Relaxed surfaces of AlNbO4 (C2/m)

Miller indices refer to the conventional cell with roughly a = 12.2 Å, b = 3.8 Å, c = 6.5 Å, beta = 107.8°. A slab's termination, or an adsorbate's site, needn't be the most stable one. Unless it was free, the lattice is the bulk crystal's, which may come from another functional.

A (001) slab with H added as an adsorbate (8 Al, 1 H, 8 Nb and 32 O atoms, net moment 1 μB), relaxed in r2SCAN with the first 34 atoms held:
49
Lattice="1.8832 6.0675 0 -7.5327 0 0 0 0 25.4267" pbc="T T F"
O -3.766 0.05 6.076
O 0 0.05 6.076
O -3.766 3.88 6.198
O 0 3.88 6.198
O -5.649 2.326 6.325
O -1.883 2.326 6.325
Al -5.649 4.308 6.446
Al -1.883 4.308 6.446
Nb -3.766 1.795 6.712
Nb 0 1.795 6.712
O -5.649 4.403 8.245
O -1.883 4.403 8.245
O -3.766 1.67 8.502
O 0 1.67 8.502
Nb -5.649 4.267 10.027
Nb -1.883 4.267 10.027
O -3.766 3.746 10.219
O 0 3.746 10.219
Al -3.766 1.812 10.351
Al 0 1.812 10.351
O -5.649 2.16 10.584
O -1.883 2.16 10.584
O -5.649 6.049 10.614
O -1.883 6.049 10.614
O -3.766 1.929 12.343
O 0 1.929 12.343
O -5.649 4.108 12.313
O -1.883 4.108 12.313
Al -5.649 2.277 12.576
Al -1.883 2.277 12.576
O -5.649 0.343 12.707
O -1.883 0.343 12.707
Nb -5.649 5.89 12.9
Nb -1.883 5.89 12.9
O -5.64 2.436 14.399
O -1.891 2.412 14.438
O -5.65 5.746 14.689
O -1.883 5.772 14.683
Nb -5.649 2.181 16.168
Nb -1.906 2.309 16.242
Al -5.677 5.944 16.476
Al -1.858 5.864 16.48
O -5.66 0.182 16.672
O -1.89 0.198 16.716
O -3.733 1.748 16.704
O -0.052 1.779 16.703
O -1.851 4.072 16.876
O -5.889 4.17 17.056
H 0.717 4.191 17.342

A (001) slab with H added as an adsorbate (8 Al, 1 H, 8 Nb and 32 O atoms, net moment 0.3 μB), relaxed in r2SCAN with the first 34 atoms held:
49
Lattice="1.8832 6.0675 0 -7.5327 0 0 0 0 25.4267" pbc="T T F"
O -3.766 0.05 6.076
O 0 0.05 6.076
O -3.766 3.88 6.198
O 0 3.88 6.198
O -5.649 2.326 6.325
O -1.883 2.326 6.325
Al -5.649 4.308 6.446
Al -1.883 4.308 6.446
Nb -3.766 1.795 6.712
Nb 0 1.795 6.712
O -5.649 4.403 8.245
O -1.883 4.403 8.245
O -3.766 1.67 8.502
O 0 1.67 8.502
Nb -5.649 4.267 10.027
Nb -1.883 4.267 10.027
O -3.766 3.746 10.219
O 0 3.746 10.219
Al -3.766 1.812 10.351
Al 0 1.812 10.351
O -5.649 2.16 10.584
O -1.883 2.16 10.584
O -5.649 6.049 10.614
O -1.883 6.049 10.614
O -3.766 1.929 12.343
O 0 1.929 12.343
O -5.649 4.108 12.313
O -1.883 4.108 12.313
Al -5.649 2.277 12.576
Al -1.883 2.277 12.576
O -5.649 0.343 12.707
O -1.883 0.343 12.707
Nb -5.649 5.89 12.9
Nb -1.883 5.89 12.9
O -5.697 2.409 14.44
O -1.86 2.398 14.451
O -5.67 5.707 14.713
O -1.834 5.724 14.709
Nb -5.685 2.275 16.217
Nb -1.889 2.326 16.246
Al -5.424 5.745 16.446
Al -1.988 5.827 16.451
O -3.746 1.758 16.572
O -0.073 1.598 16.676
O -5.603 0.179 16.77
O -1.919 4.039 16.897
O -2.042 0.041 16.977
O -5.646 4.058 16.97
H -0.028 5.817 17.886

A (001) slab (8 Al, 8 Nb and 32 O atoms), relaxed in HSE06+D4 with the first 34 atoms held:
48
Lattice="1.8832 6.0675 0 -7.5327 0 0 0 0 25.4267" pbc="T T F"
O -3.766 0.05 6.076
O 0 0.05 6.076
O -3.766 3.88 6.198
O 0 3.88 6.198
O -5.649 2.326 6.325
O -1.883 2.326 6.325
Al -5.649 4.308 6.446
Al -1.883 4.308 6.446
Nb -3.766 1.795 6.712
Nb 0 1.795 6.712
O -5.649 4.403 8.245
O -1.883 4.403 8.245
O -3.766 1.67 8.502
O 0 1.67 8.502
Nb -5.649 4.267 10.027
Nb -1.883 4.267 10.027
O -3.766 3.746 10.219
O 0 3.746 10.219
Al -3.766 1.812 10.351
Al 0 1.812 10.351
O -5.649 2.16 10.584
O -1.883 2.16 10.584
O -5.649 6.049 10.614
O -1.883 6.049 10.614
O -3.766 1.929 12.343
O 0 1.929 12.343
O -5.649 4.108 12.313
O -1.883 4.108 12.313
Al -5.649 2.277 12.576
Al -1.883 2.277 12.576
O -5.649 0.343 12.707
O -1.883 0.343 12.707
Nb -5.649 5.89 12.9
Nb -1.883 5.89 12.9
O -5.649 2.421 14.418
O -1.883 2.421 14.418
O -5.649 5.755 14.664
O -1.883 5.755 14.664
Nb -5.649 2.301 16.191
Nb -1.883 2.301 16.191
Al -5.65 5.858 16.453
Al -1.883 5.858 16.453
O -3.766 1.777 16.561
O 0 1.777 16.561
O -5.649 0.232 16.703
O -1.883 0.232 16.703
O -5.65 4.041 16.811
O -1.883 4.041 16.811

A (001) slab with H added as an adsorbate (8 Al, 1 H, 8 Nb and 32 O atoms, net moment 1 μB), relaxed in HSE06+D4 with the first 34 atoms held:
49
Lattice="1.8832 6.0675 0 -7.5327 0 0 0 0 25.4267" pbc="T T F"
O -3.766 0.05 6.076
O 0 0.05 6.076
O -3.766 3.88 6.198
O 0 3.88 6.198
O -5.649 2.326 6.325
O -1.883 2.326 6.325
Al -5.649 4.308 6.446
Al -1.883 4.308 6.446
Nb -3.766 1.795 6.712
Nb 0 1.795 6.712
O -5.649 4.403 8.245
O -1.883 4.403 8.245
O -3.766 1.67 8.502
O 0 1.67 8.502
Nb -5.649 4.267 10.027
Nb -1.883 4.267 10.027
O -3.766 3.746 10.219
O 0 3.746 10.219
Al -3.766 1.812 10.351
Al 0 1.812 10.351
O -5.649 2.16 10.584
O -1.883 2.16 10.584
O -5.649 6.049 10.614
O -1.883 6.049 10.614
O -3.766 1.929 12.343
O 0 1.929 12.343
O -5.649 4.108 12.313
O -1.883 4.108 12.313
Al -5.649 2.277 12.576
Al -1.883 2.277 12.576
O -5.649 0.343 12.707
O -1.883 0.343 12.707
Nb -5.649 5.89 12.9
Nb -1.883 5.89 12.9
O -5.641 2.439 14.392
O -1.892 2.412 14.433
O -5.649 5.748 14.67
O -1.883 5.769 14.664
Nb -5.651 2.179 16.145
Nb -1.905 2.311 16.217
Al -5.677 5.951 16.449
Al -1.856 5.867 16.453
O -5.658 0.195 16.646
O -1.892 0.208 16.688
O -3.726 1.758 16.665
O -0.058 1.782 16.667
O -1.851 4.067 16.835
O -5.883 4.175 17.018
H 0.727 4.197 17.307
